Relaxed structures: Amm2 KNbO3(010) on F-43m InP(110)

1 cell of KNbO3(010) on 1 of InP(110), with [100] along [1-10]; the film is strained by +5.0% and +3.2% in the plane and −1.7% along its normal. The learned potential PET-MAD placed the film on the substrate, for up to three pairs of terminations. DFT then relaxed up to 6 Å on each side of the interface, with the rest of the substrate held and the rest of the film rigid, and the same atoms of each slab alone.

The interface (11 In, 7 K, 7 Nb, 21 O and 11 P atoms), relaxed in r2SCAN+rVV10:
57
Lattice="4.162 0 0 0 5.886 0 0 0 56" pbc="T T F"
P 2.079 4.235 6.928
In 4.16 5.468 7.589
In 2.084 2.93 9.148
P 0.002 1.466 9.248
P 2.082 4.383 11.282
In 0.002 5.865 11.342
P 0 1.472 13.388
In 2.081 2.943 13.388
In 0 0 15.469
P 2.081 4.415 15.469
P 0 1.472 17.55
In 2.081 2.943 17.55
In 0 0 19.631
P 2.081 4.415 19.631
P 0 1.472 21.712
In 2.081 2.943 21.712
P 2.093 4.403 23.803
In 0.012 5.879 23.787
P 0.025 1.496 25.85
In 2.106 2.968 25.94
In 0.039 5.678 27.708
P 2.122 4.296 28.089
O 4.031 0.789 29.708
K 1.744 2.622 30.722
O 1.921 5.655 31.326
Nb 3.765 5.82 31.284
O 3.992 4.024 32.249
O 3.963 1.268 32.565
O 1.926 2.831 33.836
Nb 3.765 2.954 33.812
K 1.785 5.847 33.954
O 3.937 4.299 35.139
O 3.932 1.356 35.27
Nb 3.917 0.063 36.627
K 1.836 2.898 36.628
O 1.838 5.753 36.627
O 3.918 1.281 38.026
O 3.918 4.231 38.027
O 1.838 2.81 39.421
Nb 3.917 3.006 39.421
K 1.836 5.841 39.422
O 3.918 1.288 40.821
O 3.918 4.224 40.819
Nb 3.917 0.063 42.214
K 1.836 2.898 42.215
O 1.838 5.753 42.214
O 3.918 1.281 43.613
O 3.918 4.231 43.614
K 1.891 5.811 44.929
O 1.762 2.822 45.005
Nb 4.085 2.971 45.021
O 3.897 1.265 46.255
O 3.861 4.053 46.548
Nb 4.045 0.028 47.619
O 1.76 5.593 47.663
K 1.899 2.738 48.106
O 3.869 1.05 49.047

The strained slab of Amm2 KNbO3(010) alone (7 K, 7 Nb and 21 O atoms), relaxed in r2SCAN+rVV10:
35
Lattice="4.162 0 0 0 5.886 0 0 0 33.6" pbc="T T F"
O 4 0.99 7.175
K 1.797 2.712 8.084
Nb 3.808 0.022 8.636
O 1.931 5.62 8.613
O 3.995 4.011 9.587
O 3.959 1.27 9.996
O 1.932 2.866 11.201
Nb 3.776 3.001 11.168
K 1.806 5.873 11.31
O 3.95 4.345 12.5
O 3.945 1.394 12.659
Nb 3.931 0.096 13.997
K 1.85 2.931 13.998
O 1.852 5.786 13.997
O 3.932 1.314 15.395
O 3.932 4.264 15.397
O 1.852 2.843 16.79
Nb 3.931 3.039 16.79
K 1.85 5.874 16.791
O 3.932 1.321 18.19
O 3.932 4.257 18.189
Nb 3.931 0.096 19.584
K 1.85 2.931 19.585
O 1.852 5.786 19.584
O 3.932 1.314 20.982
O 3.932 4.264 20.984
K 1.905 5.844 22.298
O 1.776 2.856 22.375
Nb 4.099 3.004 22.391
O 3.911 1.298 23.624
O 3.875 4.086 23.918
Nb 4.059 0.061 24.989
O 1.774 5.626 25.033
K 1.913 2.771 25.476
O 3.883 1.084 26.416
